Relaxed surfaces of Ta2S3 (P21/m)

Miller indices refer to the conventional cell with roughly a = 6.3 Å, b = 3.3 Å, c = 8.9 Å, beta = 103.0°. A slab's termination, or an adsorbate's site, needn't be the most stable one. Unless it was free, the lattice is the bulk crystal's, which may come from another functional.

A (10-1) slab with S added as an adsorbate (S25Ta16), relaxed in RPBE with the first 20 atoms held:
41
Lattice="6.6352 0 0 0 9.7443 0 0 0 24.145" pbc="T T F"
S 0.829 0.621 6.263
S 4.147 0.621 6.263
S 2.488 7.206 6.271
S 5.806 7.206 6.271
S 2.488 3.631 6.712
S 5.806 3.631 6.712
Ta 0.829 5.425 7.059
Ta 4.147 5.425 7.059
Ta 0.829 8.498 7.826
Ta 4.147 8.498 7.826
Ta 2.488 1.313 7.965
Ta 5.806 1.313 7.965
Ta 2.488 4.402 9.125
Ta 5.806 4.402 9.125
S 0.829 6.237 9.337
S 4.147 6.237 9.337
S 2.488 9.177 9.485
S 5.806 9.177 9.485
S 0.829 2.481 9.681
S 4.147 2.481 9.681
S 2.488 4.41 11.935
S 5.806 4.549 11.921
S 0.848 7.564 12.158
S 4.128 7.564 12.158
S 5.806 0.65 12.344
Ta 0.665 2.557 12.464
Ta 4.311 2.557 12.464
S 2.488 0.862 12.66
Ta 0.879 5.641 13.623
Ta 4.097 5.641 13.623
Ta 5.806 8.203 13.822
Ta 2.488 8.202 13.863
Ta 5.806 1.493 14.621
S 0.836 3.307 14.816
S 4.14 3.307 14.816
Ta 2.488 1.489 15.318
S 5.806 6.265 15.302
S 2.488 6.289 15.38
S 0.774 9.365 15.415
S 4.202 9.365 15.415
S 2.488 1.743 17.498

A (10-1) slab with S added as an adsorbate (S25Ta16), relaxed in RPBE with the first 20 atoms held:
41
Lattice="6.6352 0 0 0 9.7443 0 0 0 24.145" pbc="T T F"
S 0.829 0.621 6.263
S 4.147 0.621 6.263
S 2.488 7.206 6.271
S 5.806 7.206 6.271
S 2.488 3.631 6.712
S 5.806 3.631 6.712
Ta 0.829 5.425 7.059
Ta 4.147 5.425 7.059
Ta 0.829 8.498 7.826
Ta 4.147 8.498 7.826
Ta 2.488 1.313 7.965
Ta 5.806 1.313 7.965
Ta 2.488 4.402 9.125
Ta 5.806 4.402 9.125
S 0.829 6.237 9.337
S 4.147 6.237 9.337
S 2.488 9.177 9.485
S 5.806 9.177 9.485
S 0.829 2.481 9.681
S 4.147 2.481 9.681
S 2.496 4.433 11.902
S 5.798 4.433 11.902
S 0.829 7.567 12.063
S 4.147 7.487 12.154
S 2.502 0.741 12.521
S 5.792 0.741 12.521
Ta 0.829 2.544 12.56
Ta 4.147 2.592 12.595
Ta 4.147 5.554 13.64
Ta 0.829 5.673 13.574
Ta 2.456 8.163 13.783
Ta 5.838 8.163 13.783
S 0.829 3.519 14.759
Ta 2.357 1.521 14.884
Ta 5.937 1.521 14.884
S 4.147 3.3 14.998
S 2.485 6.293 15.317
S 5.809 6.293 15.317
S 0.829 9.232 15.283
S 4.147 9.468 15.424
S 0.829 1.716 16.906
